Relaxed structures: P63/mmc Ti2AlN(0001) on Fd-3m Si(111)

7 cells of Ti2AlN(0001) on 4 of Si(111), with [1-540] along [10-1]; the film is strained by −2.4% and −2.4% in the plane and +1.5% along its normal. The learned potential PET-MAD placed the film on the substrate, for up to three pairs of terminations. DFT then relaxed up to 6 Å on each side of the interface, with the rest of the substrate held and the rest of the film rigid, and the same atoms of each slab alone.

The strained slab of P63/mmc Ti2AlN(0001) alone (14 Al, 14 N and 28 Ti atoms), relaxed in r2SCAN+rVV10:
56
Lattice="7.6806 0 0 -3.8403 6.6516 0 0 0 25.6" pbc="T T F"
Ti 0.544 0.631 7.069
Ti 3.287 1.581 7.069
Ti 6.03 2.532 7.069
Ti 1.093 3.482 7.069
Ti 3.836 4.432 7.069
Ti -1.102 5.382 7.069
Ti 1.641 6.333 7.069
N 2.19 0.315 8.232
N 4.933 1.265 8.232
N -0.005 2.215 8.232
N 2.738 3.165 8.232
N -2.199 4.116 8.232
N 0.544 5.066 8.232
N 3.287 6.016 8.232
Ti 6.579 0.949 9.418
Ti 1.641 1.899 9.418
Ti 4.384 2.849 9.418
Ti -0.553 3.799 9.418
Ti 2.19 4.749 9.418
Ti -2.748 5.7 9.418
Ti -0.005 6.65 9.418
Al 0.543 0.634 11.681
Al 3.286 1.585 11.681
Al 6.029 2.535 11.681
Al 1.091 3.485 11.681
Al 3.834 4.435 11.681
Al -1.103 5.386 11.681
Al 1.64 6.336 11.681
Ti 6.578 0.948 13.909
Ti 1.64 1.898 13.909
Ti 4.383 2.849 13.909
Ti -0.554 3.799 13.909
Ti 2.189 4.749 13.909
Ti -2.749 5.699 13.909
Ti -0.006 6.649 13.909
N 2.189 0.314 15.098
N 4.932 1.264 15.098
N -0.005 2.215 15.098
N 2.738 3.165 15.098
N -2.2 4.115 15.098
N 0.543 5.065 15.098
N 3.286 6.016 15.098
Ti 0.545 0.629 16.288
Ti 3.288 1.579 16.288
Ti 6.031 2.529 16.288
Ti 1.093 3.479 16.288
Ti 3.837 4.43 16.288
Ti -1.101 5.38 16.288
Ti 1.642 6.33 16.288
Al 6.582 0.942 18.532
Al 1.644 1.892 18.532
Al 4.387 2.842 18.532
Al -0.55 3.792 18.532
Al 2.193 4.743 18.532
Al -2.745 5.693 18.532
Al -0.001 6.643 18.532
